Relaxed structures from a DFT study of Si vacancy in ZrSi2 (Cmcm)

They can include metastable forms and reference structures, such as a clean host or a free molecule. Learned potentials proposed many of the starting structures, and made any amorphous part.

A periodic cell (Si63Zr32), relaxed in r2SCAN:
95
Lattice="-7.3756 0 7.3328 -7.3756 0 -7.3328 0 -14.8658 -7.3328" pbc="T T T"
Zr -7.375 -13.284 -13.749
Si -9.219 -14.098 -11.916
Si -5.532 -14.098 -11.918
Si -7.376 -11.13 -11.917
Zr -11.063 -13.286 -10.082
Zr -7.376 -13.284 -10.085
Zr -3.688 -13.292 -10.084
Si -9.219 -11.143 -10.09
Si -5.523 -11.139 -10.082
Si -7.389 -8.205 -10.101
Si -12.907 -14.1 -8.25
Si -9.219 -14.1 -8.25
Si -5.534 -14.095 -8.25
Si -1.841 -14.095 -8.251
Si -11.063 -11.139 -8.25
Si -7.373 -11.136 -8.251
Si -3.688 -11.132 -8.251
Zr -9.217 -9.001 -8.25
Zr -5.557 -9.005 -8.251
Si -7.331 -6.686 -8.251
Si -3.688 -7.951 -6.579
Zr -11.063 -13.286 -6.419
Zr -7.376 -13.284 -6.416
Zr -3.688 -13.292 -6.417
Si -12.908 -11.143 -6.411
Si -9.219 -11.143 -6.411
Si -5.523 -11.139 -6.419
Si -1.853 -11.139 -6.419
Si -11.063 -8.203 -6.425
Si -7.388 -8.205 -6.4
Zr -9.218 -5.863 -6.415
Zr -5.547 -5.87 -6.391
Si -7.37 -3.73 -6.416
Si -9.219 -14.098 -4.585
Si -5.532 -14.098 -4.583
Si -11.063 -11.135 -4.575
Si -7.375 -11.13 -4.584
Si -3.688 -11.135 -4.593
Zr -12.887 -8.99 -4.561
Zr -9.239 -8.99 -4.561
Zr -5.512 -8.989 -4.607
Zr -1.864 -8.989 -4.607
Si -11.063 -6.705 -4.577
Si -3.688 -6.706 -4.591
Si -7.376 -6.642 -4.584
Si -9.22 -3.721 -4.579
Si -5.532 -3.721 -4.589
Zr -7.375 -1.575 -4.584
Zr -7.375 -13.284 -2.752
Si -5.532 -11.143 -2.757
Si -7.362 -8.205 -2.768
Zr -12.922 -5.87 -2.777
Zr -9.204 -5.869 -2.777
Zr -5.533 -5.863 -2.753
Zr -1.842 -5.863 -2.753
Si -7.382 -3.73 -2.753
Si -3.688 -3.723 -2.752
Si -9.221 -0.771 -2.751
Si -5.534 -0.766 -2.75
Si -9.228 -11.139 -2.749
Si -3.688 -8.203 -2.743
Si -11.064 -3.749 -2.743
Si -11.063 -7.951 -2.589
Si -7.378 -11.136 -0.918
Zr -9.194 -9.005 -0.918
Zr -5.534 -9.001 -0.918
Si -7.42 -6.686 -0.918
Si -3.688 -6.681 -0.918
Si -12.882 -3.756 -0.918
Si -9.244 -3.755 -0.918
Si -5.529 -3.716 -0.918
Si -1.846 -3.716 -0.918
Zr -11.063 -1.58 -0.918
Zr -7.378 -1.581 -0.918
Zr -3.688 -1.575 -0.918
Si -7.363 -8.205 0.932
Zr -9.204 -5.87 0.942
Zr -5.533 -5.863 0.918
Si -11.063 -3.749 0.907
Si -7.382 -3.73 0.917
Si -3.688 -3.724 0.917
Si -12.906 -0.771 0.916
Si -9.221 -0.771 0.916
Si -5.534 -0.766 0.915
Si -1.842 -0.766 0.915
Si -7.376 -6.642 2.749
Si -9.22 -3.721 2.744
Zr -7.376 -1.575 2.749
Zr -3.688 -1.573 2.747
Si -5.532 -3.721 2.753
Zr -11.063 -1.573 2.751
Si -7.369 -3.73 4.58
Si -9.217 -0.766 4.583
Si -5.53 -0.771 4.582
Zr -7.373 -1.581 6.415

A periodic cell (Si63Zr32), relaxed in r2SCAN:
95
Lattice="-7.3756 0 7.3328 -7.3756 0 -7.3328 0 -14.8658 -7.3328" pbc="T T T"
Zr -7.375 -13.295 -13.75
Si -9.225 -14.135 -11.9
Si -5.531 -14.097 -11.92
Si -7.376 -11.149 -11.916
Zr -11.063 -13.294 -10.084
Zr -7.373 -13.289 -10.083
Zr -3.687 -13.289 -10.083
Si -9.219 -11.153 -10.083
Si -5.531 -11.152 -10.083
Si -7.37 -8.185 -10.083
Si -12.901 -14.135 -8.267
Si -9.225 -14.135 -8.267
Si -11.063 -11.149 -8.254
Si -7.376 -11.149 -8.251
Si -5.531 -14.097 -8.247
Si -1.843 -14.097 -8.247
Si -3.687 -11.146 -8.249
Zr -9.219 -9.006 -8.247
Zr -5.527 -9.001 -8.25
Si -7.376 -6.662 -8.247
Zr -11.063 -13.295 -6.421
Zr -7.375 -13.295 -6.417
Zr -3.687 -13.295 -6.414
Si -12.906 -11.153 -6.418
Si -9.219 -11.153 -6.419
Si -5.53 -11.153 -6.415
Si -1.844 -11.153 -6.415
Si -11.063 -8.175 -6.408
Si -7.375 -8.202 -6.417
Si -3.687 -8.175 -6.425
Zr -9.217 -5.867 -6.429
Zr -5.533 -5.867 -6.405
Si -7.375 -3.719 -6.417
Si -9.219 -14.097 -4.587
Si -5.525 -14.135 -4.567
Si -11.063 -11.146 -4.585
Si -7.374 -11.149 -4.583
Si -3.687 -11.149 -4.58
Zr -12.903 -9.001 -4.584
Zr -9.223 -9.001 -4.584
Zr -5.531 -9.006 -4.586
Zr -1.843 -9.006 -4.586
Si -7.374 -6.662 -4.587
Si -3.687 -6.663 -4.579
Si -11.063 -6.597 -4.569
Si -9.208 -3.714 -4.583
Si -5.526 -3.711 -4.583
Zr -7.363 -1.565 -4.583
Zr -7.377 -13.289 -2.751
Si -9.219 -11.152 -2.75
Si -5.531 -11.153 -2.75
Si -11.063 -8.162 -2.75
Si -7.38 -8.185 -2.75
Si -3.687 -8.198 -2.75
Zr -12.957 -5.858 -2.75
Zr -9.169 -5.858 -2.75
Zr -5.535 -5.855 -2.75
Zr -1.839 -5.855 -2.75
Si -7.392 -3.715 -2.751
Si -3.687 -3.721 -2.751
Si -9.256 -0.854 -2.751
Si -5.527 -0.762 -2.751
Si -7.374 -11.149 -0.918
Zr -9.223 -9.001 -0.917
Zr -5.531 -9.006 -0.915
Si -7.374 -6.662 -0.914
Si -3.687 -6.663 -0.922
Si -11.063 -6.598 -0.932
Si -12.918 -3.714 -0.918
Si -9.208 -3.714 -0.918
Si -5.526 -3.711 -0.917
Si -1.848 -3.711 -0.917
Zr -11.063 -1.577 -0.871
Zr -7.363 -1.565 -0.919
Zr -3.687 -1.573 -0.912
Si -7.375 -8.202 0.916
Zr -9.217 -5.867 0.928
Zr -5.532 -5.867 0.904
Si -11.063 -3.732 0.9
Si -7.375 -3.719 0.916
Si -3.687 -3.732 0.931
Si -12.911 -0.774 0.918
Si -9.215 -0.774 0.918
Si -5.535 -0.774 0.914
Si -1.839 -0.774 0.914
Si -7.376 -6.662 2.746
Si -9.224 -3.711 2.749
Zr -11.063 -1.573 2.743
Zr -3.687 -1.577 2.702
Si -5.542 -3.714 2.75
Zr -7.387 -1.565 2.75
Si -7.358 -3.714 4.582
Si -5.494 -0.854 4.582
Si -9.223 -0.762 4.582
Zr -7.387 -1.565 6.414
